Relaxed structures: Mg2AsN3

In Mg2AsN3, one N atom in 24 (next to 1 As) was replaced by P, S or Se. All runs used one cell of 48 atoms, in which the atoms and the lattice relaxed.

Mg2AsN3 (Cmc21), relaxed in PBEsol0:
{"group": "Cmc2_1", "cell": {"a": 9.889, "b": 5.716, "c": 4.974}, "sites": [["As", "4a", 0, 0.3341, 0.0023], ["Mg", "8b", 0.1662, 0.1628, 0.5055], ["N", "4a", 0, 0.3691, 0.6358], ["N", "8b", 0.1489, 0.1891, 0.0882]]}

P substituting for N (next to 1 As) in Mg2AsN3 (Cmc21), 1 in 24, relaxed in r2SCAN:
48
Lattice="-0.0165 5.8034 5.0602 0.0178 -5.7946 5.0502 10.0648 -0.0295 0.0012" pbc="T T T"
N 4.848 0.785 1.854
P 6.669 -1.884 1.97
N 3.418 -1.798 2.112
N 1.513 1.108 2.089
N 8.636 1.103 2.092
Mg 6.676 1.824 2.336
Mg 1.649 -0.923 2.5
As 0.047 1.966 2.537
As 4.851 -0.909 2.569
Mg 3.31 1.999 2.574
Mg 8.669 -0.839 2.709
N 10.067 -3.675 4.378
N 4.925 -0.757 4.418
N 6.526 1.694 4.44
N 0.032 2.149 4.387
N 8.625 4.671 4.453
N 3.545 -3.983 4.554
N 1.484 -1.069 4.586
Mg 6.721 3.789 4.551
N 1.506 4.727 4.638
N 3.531 1.836 4.664
N 6.55 -4.089 4.785
N 8.599 -1.082 4.78
Mg 1.696 -4.833 5.033
Mg 3.307 -1.967 5.029
Mg 6.686 -1.97 4.988
As 5.035 0.98 5.029
As 0.002 3.888 5.024
Mg 8.45 -4.956 5.077
As 4.977 -4.868 5.06
As 0.038 -1.931 5.081
Mg 1.674 0.954 5.071
Mg 8.377 0.997 5.066
Mg 3.338 3.859 5.088
N 0.098 -2.128 6.911
N 5.042 0.745 6.884
N 0.005 3.686 6.893
N 3.491 -1.8 7.107
N 8.592 1.062 7.145
N 6.509 -1.827 7.202
N 1.487 1.117 7.156
Mg 8.471 -0.986 7.408
As 4.977 -0.975 7.536
Mg 3.363 1.965 7.533
Mg 1.685 -0.903 7.61
As -0.004 1.958 7.579
Mg 6.731 1.642 7.755
N 4.969 -0.762 9.383

Se substituting for N (next to 1 As) in Mg2AsN3 (Cmc21), 1 in 24, spin-polarized, relaxed in r2SCAN:
48
Lattice="-0.0027 5.759 5.1596 0.0213 -5.7739 5.1766 10.0261 -0.0204 0.0184" pbc="T T T"
N 4.873 0.885 1.751
N 3.367 -1.825 2.003
Se 6.562 -1.792 1.989
N 1.512 1.086 2.115
N 8.591 1.093 2.13
Mg 6.641 1.796 2.488
Mg 1.637 -0.95 2.569
As 0.046 1.945 2.574
As 4.572 -0.739 2.688
Mg 3.326 1.965 2.657
Mg 8.661 -0.837 2.784
N 0.038 2.112 4.444
N 0.016 -3.657 4.45
N 3.516 -3.937 4.61
N 6.513 1.671 4.595
Mg 6.689 3.766 4.599
N 8.587 4.641 4.588
N 1.51 -1.098 4.676
N 3.554 1.757 4.746
N 1.497 4.687 4.695
N 6.563 -4.026 4.799
N 8.579 -1.102 4.839
N 5.018 -0.867 4.824
As 4.979 -4.787 5.114
As 0.013 3.845 5.122
Mg 3.347 3.812 5.112
Mg 8.414 -4.911 5.225
Mg 1.71 -4.822 5.176
As 0.055 -1.947 5.178
Mg 1.69 0.922 5.185
As 5.043 0.899 5.216
Mg 8.363 0.961 5.208
Mg 3.324 -1.976 5.266
Mg 6.707 -1.983 5.263
N 0.093 -2.131 7.034
N 0.009 3.64 7.011
N 5.043 0.775 7.094
N 8.581 1.035 7.289
N 1.496 1.079 7.271
N 3.483 -1.808 7.352
N 6.528 -1.84 7.458
As 4.98 -0.96 7.726
Mg 8.468 -0.988 7.672
As 0.021 1.918 7.73
Mg 3.343 1.953 7.706
Mg 1.677 -0.915 7.801
Mg 6.749 1.635 7.918
N 4.979 -0.746 9.573
